Relaxed point defects in InSiTe3 (R-3)

Each is one defect in a periodic cell, named by the atoms that it adds and removes. Nearby atoms may have rearranged, and its site needn't be the most stable one. Unless it was free, the lattice is the bulk crystal's, which may come from another functional.

One Si vacancy (In14Si13Te42), relaxed in r2SCAN+rVV10:
69
Lattice="3.5381 10.2136 -7.2175 -7.0762 8.1709 7.2175 7.0762 20.4272 7.2175" pbc="T T T"
Si 3.574 14.324 -4.728
Si 3.496 14.318 -2.413
Te 5.934 22.314 -1.942
Te 5.884 18.345 -1.761
Te 2.417 8.18 -1.676
Te 2.326 12.226 -1.684
Te -1.156 14.319 -1.704
Te 2.36 16.45 -1.733
Te -2.459 8.118 1.73
Te 0.981 10.197 1.71
Te -2.466 12.336 1.698
Te 1.226 14.245 1.669
Te 4.687 16.242 1.698
Te -2.394 16.332 1.727
Te 1.215 18.412 1.701
Te -2.33 20.398 1.75
Te 4.693 20.432 1.708
Te 1.089 22.58 1.745
Te 4.636 24.651 1.692
Te 8.301 26.569 1.72
Te 4.753 28.688 1.695
Te 8.326 30.717 1.744
Te 1.267 6.193 1.79
Si 0.018 16.313 2.422
Si 3.505 22.534 2.436
Si -3.608 10.235 2.459
Si 7.122 28.639 2.47
In -0.063 8.285 3.519
In -0.061 12.154 3.455
In 3.52 14.248 3.616
In -3.517 18.376 3.644
In 3.529 18.358 3.588
In 0.013 20.385 3.579
In 7.04 20.463 3.598
In 7.024 24.572 3.565
In 3.486 26.759 3.6
In 7.106 32.721 3.618
In -3.584 6.166 3.651
In -3.554 14.291 3.653
In 3.646 30.682 3.69
In -0.132 24.262 3.871
Si 0.185 28.449 4.646
Si 0.014 16.283 4.735
Si -3.592 10.236 4.774
Si 3.504 22.523 4.751
Si 7.094 28.619 4.788
Te -4.803 8.167 5.522
Te -1.202 10.238 5.524
Te -4.807 12.303 5.512
Te -1.142 14.179 5.45
Te 2.408 16.312 5.485
Te -1.172 18.354 5.506
Te 5.84 18.438 5.477
Te 2.31 20.428 5.475
Te 5.897 22.518 5.484
Te 2.309 24.628 5.468
Te 5.852 26.547 5.473
Te 2.33 32.659 5.517
Te -1.208 22.308 5.637
Te 5.918 30.705 5.554
Te 2.45 28.701 5.678
Te 1.262 22.468 8.936
Te 1.164 26.606 8.943
Te 1.062 30.676 8.934
Te -2.116 20.354 8.96
Te 4.716 24.561 8.956
Te -2.73 17.698 9.41
Si 0.006 24.511 9.668
Si -0.022 24.525 11.983
